Relaxed structures from a DFT study of gaseous Ir(acac)(chd); name: (acetylacetonato)(1,3-cyclohexadiene)iridium

They can include metastable forms and fragments. An ion may have rearranged or come apart. Learned potentials proposed many of the starting structures.

The neutral form of Ir(acac)(chd) (11 C, 15 H, 1 Ir and 2 O atoms, singlet), relaxed in ωB97X-D3(BJ):
29
pbc="F F F"
Ir 0.676 0.263 -0.106
C -3.098 0.44 -2.264
C -2.153 0.494 -1.088
O -0.935 0.248 -1.376
C -2.652 0.784 0.191
C -1.885 0.801 1.367
C -2.557 1.06 2.694
O -0.628 0.601 1.44
H -3.06 -0.568 -2.707
H -4.133 0.676 -1.984
H -2.754 1.148 -3.034
H -3.722 0.969 0.285
H -3.634 1.249 2.591
H -2.4 0.189 3.349
H -2.076 1.924 3.178
C 2.711 -1.741 0.701
C 2.547 -1.927 -0.821
C 1.99 -0.663 -1.459
C 2.466 0.628 -1.079
C 2.62 0.803 0.353
C 2.268 -0.347 1.121
H 2.102 -2.479 1.246
H 3.756 -1.907 1.016
H 3.508 -2.189 -1.299
H 1.858 -2.759 -1.035
H 1.649 -0.766 -2.496
H 2.552 1.474 -1.766
H 2.828 1.786 0.784
H 2.155 -0.191 2.2

The cation of Ir(acac)(chd) (11 C, 15 H, 1 Ir and 2 O atoms, charge +1, doublet), relaxed in ωB97X-D3(BJ):
29
pbc="F F F"
Ir 0.014 0.181 0.732
C 2.886 -1.613 -1.921
C 1.562 -1.389 -1.254
O 1.573 -0.46 -0.357
C 0.443 -2.15 -1.611
C -0.833 -2.037 -1.047
C -1.954 -2.922 -1.504
O -1.165 -1.202 -0.12
H 3.636 -1.863 -1.154
H 3.211 -0.678 -2.402
H 2.844 -2.415 -2.668
H 0.579 -2.901 -2.388
H -2.771 -2.296 -1.896
H -2.352 -3.474 -0.639
H -1.634 -3.631 -2.277
C -1.459 2.689 0.842
C 0.027 3.09 0.708
C 0.958 2.042 1.297
C 0.616 1.298 2.443
C -0.782 0.919 2.565
C -1.63 1.341 1.523
H -2.024 3.43 1.431
H -1.946 2.653 -0.145
H 0.297 3.251 -0.346
H 0.234 4.043 1.222
H 2.023 2.148 1.067
H 1.369 0.864 3.107
H -1.097 0.194 3.321
H -2.626 0.888 1.471

The anion of Ir(acac)(chd) (11 C, 15 H, 1 Ir and 2 O atoms, charge -1, doublet), relaxed in ωB97X-D3(BJ):
29
pbc="F F F"
Ir 0.605 0.108 -0.08
C -3.076 0.512 -2.304
C -2.198 0.434 -1.083
O -0.964 -0.022 -1.345
C -2.657 0.797 0.187
C -1.931 0.746 1.381
C -2.533 1.147 2.702
O -0.658 0.334 1.481
H -3.177 -0.482 -2.783
H -4.085 0.881 -2.059
H -2.635 1.183 -3.067
H -3.689 1.157 0.253
H -3.581 1.472 2.591
H -2.504 0.306 3.422
H -1.959 1.975 3.164
C 2.813 -1.741 0.697
C 2.65 -1.931 -0.828
C 1.961 -0.721 -1.446
C 2.338 0.61 -1.066
C 2.493 0.79 0.372
C 2.237 -0.399 1.133
H 2.279 -2.539 1.239
H 3.877 -1.82 0.994
H 3.631 -2.106 -1.312
H 2.036 -2.823 -1.038
H 1.615 -0.85 -2.48
H 2.358 1.464 -1.751
H 2.634 1.783 0.81
H 2.12 -0.265 2.216
